Relaxed structures: Si0.75Ge0.25/Si0.90625Ge0.09375 on Si(001)

Each layer is strained to the substrate's lattice, and an alloy is one quasirandom cell.

A superlattice of the two layers (Ge14Si82), relaxed in r2SCAN:
96
Lattice="7.682 0 0 0 7.682 0 0 0 32.9416" pbc="T T T"
Si 0.002 0.002 0.695
Si 0.029 3.841 0.667
Si 3.812 3.845 0.651
Si 3.838 7.68 0.669
Si 5.749 0.017 2.037
Ge 5.755 3.824 2.026
Si 1.932 7.677 2.049
Si 1.927 3.847 2.051
Si 1.951 1.919 3.4
Si 5.729 1.901 3.418
Si 1.927 5.765 3.427
Ge 5.755 5.783 3.457
Ge 0.001 1.912 4.772
Si 3.837 1.936 4.799
Si 3.808 5.745 4.832
Si 0.032 5.771 4.809
Ge 3.838 0.008 6.216
Si 3.817 3.832 6.187
Ge 0.025 3.858 6.206
Ge 0.002 7.666 6.237
Si 1.926 0.025 7.621
Si 1.949 3.816 7.598
Ge 5.731 3.844 7.617
Si 5.756 7.68 7.64
Si 1.926 1.921 8.982
Si 5.758 1.901 9.01
Ge 1.929 5.761 8.987
Si 5.754 5.782 9.016
Si 0.011 1.919 10.352
Si 3.831 1.913 10.361
Si 3.857 5.77 10.388
Si 7.667 5.764 10.379
Si 0.006 0.008 11.736
Si 3.835 0.005 11.742
Si 0.024 3.834 11.716
Si 3.817 3.838 11.713
Si 5.761 0.025 13.088
Si 1.924 3.844 13.101
Ge 5.759 3.813 13.088
Si 1.921 7.679 13.11
Si 1.943 1.922 14.459
Si 5.739 1.895 14.485
Si 1.92 5.76 14.48
Ge 5.763 5.787 14.5
Ge 0.005 1.917 15.856
Si 3.835 1.916 15.851
Si 0.029 5.763 15.876
Si 3.813 5.764 15.871
Si 3.833 0.002 17.223
Si 3.838 3.837 17.219
Si 0.004 3.86 17.245
Si 0.008 7.661 17.249
Si 1.927 0.002 18.595
Si 1.927 3.838 18.595
Si 5.756 3.845 18.589
Si 5.756 7.676 18.589
Si 5.759 1.92 19.948
Si 1.927 5.764 19.946
Si 1.924 1.916 19.954
Si 5.755 5.761 19.96
Si 0.001 1.916 21.305
Si 3.84 1.916 21.318
Si 0.009 5.764 21.305
Si 3.832 5.764 21.317
Si 0.004 0 22.674
Si 0.028 3.838 22.653
Si 3.813 3.842 22.665
Si 3.837 7.679 22.686
Si 1.916 3.836 24.049
Ge 5.766 3.862 24.028
Si 5.767 7.662 24.03
Si 1.916 0.004 24.051
Si 1.919 1.92 25.425
Ge 5.762 1.894 25.447
Si 1.897 5.762 25.401
Si 5.786 5.785 25.421
Si 0.029 1.918 26.816
Si 3.812 1.918 26.819
Si 0.004 5.766 26.793
Ge 3.838 5.765 26.795
Si 3.834 0.02 28.191
Si 0.004 3.845 28.161
Si 3.837 3.822 28.187
Si 0.007 7.679 28.166
Si 5.767 0.006 29.532
Si 1.913 3.845 29.538
Si 5.768 3.837 29.531
Si 1.914 7.679 29.537
Si 1.913 1.917 30.888
Si 5.769 1.921 30.902
Si 1.916 5.766 30.896
Si 5.765 5.762 30.89
Si 3.832 1.919 32.246
Si 3.839 5.766 32.244
Si 0.008 1.916 32.263
Si 0.001 5.768 32.262
